Relaxed structures: InAs/Al0.3125Ga0.6875Sb on AlSb(001)

Each layer is strained to the substrate's lattice, and an alloy is one quasirandom cell.

A superlattice of the two layers (Al9As24Ga15In24Sb24), relaxed in r2SCAN:
96
Lattice="8.7186 0 0 0 8.7186 0 0 0 36.2839" pbc="T T T"
In 0.003 4.361 0.745
In 4.356 4.361 0.746
In 0.003 8.717 0.739
In 4.356 8.717 0.746
As 6.541 0 2.243
As 6.539 4.359 2.245
As 2.178 8.717 2.249
As 2.179 4.362 2.251
In 6.54 2.179 3.749
In 6.54 6.54 3.749
In 2.179 2.179 3.751
In 2.179 6.54 3.754
As 0 2.18 5.249
As 4.36 2.179 5.248
As 4.361 6.539 5.25
As 8.717 6.539 5.251
In 4.36 0 6.75
In 4.36 4.359 6.749
In 0 0 6.75
In 0 4.359 6.75
As 2.18 0 8.249
As 6.539 0 8.25
As 2.18 4.359 8.249
As 6.539 4.359 8.249
In 2.18 2.18 9.75
In 6.539 2.18 9.75
In 2.18 6.539 9.75
In 6.539 6.539 9.75
As 0 2.179 11.25
As 4.36 2.18 11.25
As 0 6.539 11.25
As 4.36 6.539 11.25
In 0 4.359 12.75
In 0 0 12.752
In 4.36 0 12.751
In 4.36 4.359 12.75
As 2.18 4.358 14.249
As 2.181 0.002 14.251
As 6.538 0 14.254
As 6.539 4.359 14.252
In 2.182 6.537 15.746
In 2.182 2.182 15.752
In 6.537 2.182 15.754
In 6.537 6.537 15.753
As 0.001 2.179 17.276
As 4.358 2.183 17.277
As 0.004 6.54 17.27
As 4.356 6.535 17.272
Al 0.002 4.363 18.54
Al 0.002 8.716 18.548
Al 4.357 8.716 18.547
Ga 4.356 4.363 18.58
Sb 2.18 0 20.081
Sb 2.175 4.359 20.087
Sb 6.542 4.366 20.076
Sb 6.539 8.711 20.071
Ga 2.181 2.177 21.603
Al 6.537 2.176 21.598
Ga 2.181 6.541 21.601
Ga 6.538 6.54 21.595
Sb 0.007 2.18 23.126
Sb 4.352 2.179 23.127
Sb 4.363 6.539 23.116
Sb 8.716 6.539 23.116
Ga 0.001 4.364 24.637
Ga 4.358 4.363 24.636
Ga 0.001 8.714 24.64
Ga 4.359 8.714 24.638
Sb 2.18 4.369 26.15
Sb 6.536 -0.001 26.158
Sb 6.539 4.359 26.153
Sb 2.183 8.709 26.155
Al 2.181 2.183 27.676
Ga 6.535 2.183 27.675
Ga 2.182 6.536 27.671
Ga 6.536 6.535 27.674
Sb 4.367 2.188 29.208
Sb 8.71 2.179 29.199
Sb 0.003 6.539 29.188
Sb 4.357 6.531 29.196
Ga 4.36 4.365 30.731
Al 8.715 4.364 30.725
Al 4.362 8.714 30.732
Al 8.716 8.714 30.729
Sb 2.18 0 32.262
Sb 2.186 4.359 32.255
Sb 6.531 4.368 32.255
Sb 6.539 8.708 32.263
Ga 2.183 2.182 33.785
Al 6.535 2.181 33.787
Ga 2.183 6.537 33.783
Ga 6.536 6.536 33.788
Sb 0.008 2.183 35.29
Sb 4.351 2.18 35.296
Sb 0.002 6.536 35.285
Sb 4.358 6.539 35.291
